Relaxed structures: P63/mmc Mg(0001) on Pm-3m YPd3(111)

13 cells of Mg(0001) on 4 of YPd3(111), with [2-750] along [10-1]; the film is strained by +1.9% and +1.9% in the plane and −0.9% along its normal. The learned potential PET-MAD placed the film on the substrate, for up to three pairs of terminations. DFT then relaxed up to 6 Å on each side of the interface, with the rest of the substrate held and the rest of the film rigid, and the same atoms of each slab alone.

The interface (Mg65Pd60Y20), relaxed in r2SCAN+rVV10:
145
Lattice="11.5484 0 0 -5.7742 10.0012 0 0 0 35.84" pbc="T T F"
Y 0.001 3.341 6.829
Y 5.775 3.341 6.829
Y -2.886 8.342 6.829
Y 2.888 8.342 6.829
Pd 1.441 0.837 6.938
Pd 4.325 0.841 6.938
Pd 7.215 0.837 6.938
Pd 10.1 0.841 6.938
Pd 2.886 3.338 6.938
Pd 8.66 3.338 6.938
Pd -1.446 5.838 6.938
Pd 1.438 5.841 6.938
Pd 4.328 5.838 6.938
Pd 7.212 5.841 6.938
Pd -0.001 8.339 6.938
Pd 5.773 8.339 6.938
Y 5.77 0.002 9.238
Y 11.544 0.002 9.238
Pd -1.434 2.512 9.219
Pd 1.431 2.51 9.219
Pd 4.341 2.512 9.219
Pd 7.205 2.51 9.219
Pd -0.003 4.99 9.219
Y 2.882 5.003 9.238
Pd 5.771 4.99 9.219
Y 8.657 5.003 9.238
Pd -4.321 7.513 9.219
Pd -1.456 7.51 9.219
Pd 1.454 7.513 9.219
Pd 4.318 7.51 9.219
Pd -2.891 9.991 9.219
Pd 2.884 9.991 9.219
Pd 0 1.667 11.575
Y 2.887 1.667 11.575
Pd 5.774 1.667 11.575
Y 8.661 1.667 11.575
Pd -1.444 4.167 11.575
Pd 1.443 4.167 11.575
Pd 4.331 4.167 11.575
Pd 7.218 4.167 11.575
Pd -2.887 6.668 11.575
Y 0 6.668 11.575
Pd 2.887 6.668 11.575
Y 5.774 6.668 11.575
Pd -4.331 9.168 11.575
Pd -1.444 9.168 11.575
Pd 1.444 9.168 11.575
Pd 4.331 9.168 11.575
Pd 4.302 0.815 13.909
Pd 7.248 0.832 13.941
Pd 1.46 0.851 13.94
Pd 10.092 0.857 13.94
Pd 2.858 3.325 13.901
Y 5.764 3.295 13.939
Pd 8.644 3.307 13.942
Y -0.031 3.358 13.941
Pd 4.351 5.815 13.901
Pd 7.194 5.839 13.936
Pd -1.442 5.867 13.91
Pd 1.452 5.858 13.899
Pd 0.006 8.307 13.94
Y 2.923 8.344 13.94
Pd 5.803 8.316 13.912
Y -2.889 8.333 14.005
Y 5.76 0.018 16.08
Y -2.863 5.005 16.079
Y 2.887 4.997 16.104
Y 5.762 9.976 16.082
Pd 4.121 2.405 16.27
Pd 1.33 2.55 16.324
Pd 5.789 4.883 16.319
Pd 0.025 5.227 16.267
Pd 4.51 7.366 16.271
Pd 1.542 7.569 16.325
Pd 2.793 0.02 16.53
Pd 8.713 0.051 16.478
Pd 7.232 2.429 16.482
Pd 10.03 2.519 16.48
Pd 7.246 7.412 16.532
Pd -1.383 7.572 16.534
Mg 5.338 2.972 18.422
Mg -0.096 3.902 18.427
Mg 3.428 8.143 18.431
Mg 2.357 1.874 18.575
Mg 5.859 6.116 18.57
Mg 0.435 7.033 18.576
Mg 7.345 0.502 18.777
Mg 10.341 1.113 18.78
Mg 8.315 3.394 18.778
Mg -2.574 6.608 18.777
Mg -4.544 8.925 18.778
Mg -1.557 9.475 18.775
Mg 2.882 5.013 19.146
Mg 5.551 0.953 21.236
Mg 0.284 2.427 21.227
Mg 6.444 4.048 21.225
Mg -1.955 4.737 21.232
Mg 1.96 8.563 21.222
Mg 5.076 9.343 21.235
Mg 2.457 0.14 21.315
Mg 3.377 3.161 21.342
Mg 1.045 5.512 21.345
Mg 4.249 6.363 21.343
Mg 7.329 7.075 21.319
Mg -1.113 7.822 21.317
Mg 8.669 1.677 21.356
Mg 7.333 0.394 23.841
Mg 10.442 1.163 23.841
Mg 2.003 1.932 23.841
Mg 5.112 2.701 23.841
Mg 8.222 3.471 23.841
Mg -0.218 4.24 23.841
Mg 2.891 5.009 23.841
Mg 6.001 5.779 23.841
Mg -2.439 6.548 23.841
Mg 0.671 7.317 23.841
Mg 3.78 8.087 23.841
Mg -4.659 8.856 23.841
Mg -1.55 9.625 23.841
Mg 2.448 0.132 26.433
Mg 5.558 0.901 26.433
Mg 8.667 1.67 26.433
Mg 0.228 2.44 26.433
Mg 3.337 3.209 26.433
Mg 6.446 3.978 26.433
Mg -1.993 4.748 26.433
Mg 1.116 5.517 26.433
Mg 4.225 6.286 26.433
Mg 7.334 7.056 26.433
Mg -1.105 7.825 26.433
Mg 2.004 8.594 26.433
Mg 5.113 9.364 26.433
Mg 7.334 0.392 29.026
Mg 10.444 1.161 29.026
Mg 2.004 1.931 29.026
Mg 5.114 2.7 29.026
Mg 8.223 3.469 29.026
Mg -0.217 4.239 29.026
Mg 2.893 5.008 29.026
Mg 6.002 5.777 29.026
Mg -2.437 6.547 29.026
Mg 0.672 7.316 29.026
Mg 3.781 8.085 29.026
Mg -4.658 8.855 29.026
Mg -1.549 9.624 29.026

The strained slab of P63/mmc Mg(0001) alone (Mg65), relaxed in r2SCAN+rVV10:
65
Lattice="11.5484 0 0 -5.7742 10.0012 0 0 0 24" pbc="T T F"
Mg 7.331 0.39 6.827
Mg 10.44 1.16 6.827
Mg 1.999 1.928 6.829
Mg 5.11 2.697 6.829
Mg 8.219 3.468 6.827
Mg -0.222 4.237 6.829
Mg 2.888 5.006 6.835
Mg 5.999 5.775 6.829
Mg -2.44 6.545 6.827
Mg 0.668 7.316 6.828
Mg 3.778 8.084 6.829
Mg -4.662 8.852 6.827
Mg -1.553 9.623 6.827
Mg 2.446 0.135 9.418
Mg 5.555 0.904 9.418
Mg 8.664 1.674 9.417
Mg 0.225 2.444 9.418
Mg 3.334 3.213 9.417
Mg 6.444 3.982 9.418
Mg -1.996 4.752 9.418
Mg 1.115 5.521 9.416
Mg 4.223 6.29 9.417
Mg 7.332 7.059 9.418
Mg -1.107 7.828 9.418
Mg 2.002 8.598 9.418
Mg 5.111 9.368 9.418
Mg 7.333 0.391 11.988
Mg 10.442 1.16 11.988
Mg 2.003 1.929 11.988
Mg 5.112 2.699 11.988
Mg 8.221 3.468 11.988
Mg -0.218 4.237 11.988
Mg 2.891 5.006 11.988
Mg 6 5.776 11.988
Mg -2.439 6.545 11.988
Mg 0.67 7.314 11.988
Mg 3.779 8.084 11.988
Mg -4.66 8.853 11.988
Mg -1.551 9.622 11.988
Mg 2.448 0.129 14.58
Mg 5.557 0.898 14.58
Mg 8.666 1.667 14.58
Mg 0.227 2.437 14.58
Mg 3.336 3.206 14.58
Mg 6.445 3.975 14.58
Mg -1.994 4.745 14.58
Mg 1.115 5.514 14.58
Mg 4.224 6.283 14.58
Mg 7.334 7.053 14.58
Mg -1.106 7.822 14.58
Mg 2.004 8.591 14.58
Mg 5.113 9.361 14.58
Mg 7.334 0.389 17.173
Mg 10.443 1.159 17.173
Mg 2.004 1.928 17.173
Mg 5.113 2.697 17.173
Mg 8.222 3.466 17.173
Mg -0.217 4.236 17.173
Mg 2.892 5.005 17.173
Mg 6.001 5.774 17.173
Mg -2.438 6.544 17.173
Mg 0.671 7.313 17.173
Mg 3.781 8.082 17.173
Mg -4.659 8.852 17.173
Mg -1.549 9.621 17.173
